Relaxed structures: Fm-3m Co2FeGa(111) on R-3m GaGeTe(0001)

1 cell of Co2FeGa(111) on 1 of GaGeTe(0001), with [1-10] along [1-210]; the film is strained by +1.4% and +1.4% in the plane and −1.6% along its normal. The learned potential PET-MAD placed the film on the substrate, for up to three pairs of terminations. DFT then relaxed up to 6 Å on each side of the interface, with the rest of the substrate held and the rest of the film rigid, and the same atoms of each slab alone.

The interface (8 Co, 4 Fe, 8 Ga, 4 Ge and 4 Te atoms), relaxed in r2SCAN+rVV10:
28
Lattice="4.0539 0 0 -2.0269 3.5107 0 0 0 48" pbc="T T F"
Te 0.008 0.002 7.071
Ga 2.033 1.173 8.328
Ge 2.028 1.17 10.751
Ge 0 2.341 11.563
Ga 0 2.341 13.987
Te 0 0 15.247
Te 0 2.341 18.813
Ga 0 0 20.073
Ge 0 0 22.497
Ge 2.026 1.171 23.3
Ga 2.033 1.159 25.77
Te 0.03 2.316 27.212
Co 3.857 0.099 28.977
Fe -0.188 2.434 29.832
Co 1.842 1.262 30.457
Ga 3.867 0.092 31.381
Co -0.188 2.433 32.188
Fe 1.837 1.264 32.987
Co 3.864 0.094 33.797
Ga -0.189 2.433 34.626
Co 1.838 1.263 35.429
Fe 3.865 0.093 36.232
Co -0.189 2.433 37.035
Ga 1.838 1.263 37.839
Co 3.865 0.093 38.642
Fe -0.189 2.433 39.445
Co 1.838 1.263 40.248
Ga 3.865 0.093 41.052

The strained slab of Fm-3m Co2FeGa(111) alone (8 Co, 4 Fe and 4 Ga atoms), relaxed in r2SCAN+rVV10:
16
Lattice="4.0539 0 0 -2.0269 3.5107 0 0 0 25.6" pbc="T T F"
Co 3.858 0.091 6.779
Fe -0.195 2.432 7.603
Co 1.832 1.261 8.198
Ga 3.86 0.09 9.158
Co -0.193 2.43 9.953
Fe 1.833 1.261 10.752
Co 3.86 0.091 11.569
Ga -0.191 2.429 12.398
Co 1.836 1.259 13.202
Fe 3.863 0.089 14.005
Co -0.191 2.429 14.808
Ga 1.836 1.259 15.611
Co 3.863 0.089 16.415
Fe -0.191 2.429 17.218
Co 1.836 1.259 18.021
Ga 3.863 0.089 18.824

The interface (8 Co, 4 Fe, 8 Ga, 4 Ge and 4 Te atoms), relaxed in r2SCAN+rVV10:
28
Lattice="4.0539 0 0 -2.0269 3.5107 0 0 0 48" pbc="T T F"
Te 0.008 0.002 6.579
Ga 2.033 1.173 7.836
Ge 2.028 1.17 10.259
Ge 0 2.341 11.071
Ga 0 2.341 13.496
Te 0 0 14.756
Te 0 2.341 18.322
Ga 0 0 19.582
Ge 0 0 22.006
Ge 2.025 1.171 22.806
Ga 2.008 1.148 25.242
Te -0.016 2.321 26.522
Ga 0.309 2.71 29.421
Co 0.295 0.353 30.166
Fe 2.32 1.525 30.91
Co 0.286 2.687 31.803
Ga 0.283 0.346 32.604
Co 2.305 1.514 33.375
Fe 0.282 2.689 34.214
Co 0.279 0.348 35.033
Ga 2.306 1.518 35.836
Co 0.279 2.688 36.639
Fe 0.279 0.348 37.442
Co 2.306 1.518 38.246
Ga 0.279 2.688 39.049
Co 0.279 0.348 39.852
Fe 2.306 1.518 40.655
Co 0.279 2.688 41.459

The strained slab of Fm-3m Co2FeGa(111) alone (8 Co, 4 Fe and 4 Ga atoms), relaxed in r2SCAN+rVV10:
16
Lattice="4.0539 0 0 -2.0269 3.5107 0 0 0 25.6" pbc="T T F"
Ga 0.271 2.673 6.784
Co 0.27 0.333 7.517
Fe 2.297 1.504 8.296
Co 0.268 2.675 9.175
Ga 0.268 0.334 9.964
Co 2.294 1.505 10.741
Fe 0.267 2.675 11.589
Co 0.266 0.335 12.398
Ga 2.293 1.506 13.202
Co 0.266 2.676 14.005
Fe 0.266 0.335 14.808
Co 2.293 1.506 15.611
Ga 0.266 2.676 16.415
Co 0.266 0.335 17.218
Fe 2.293 1.506 18.021
Co 0.266 2.676 18.824
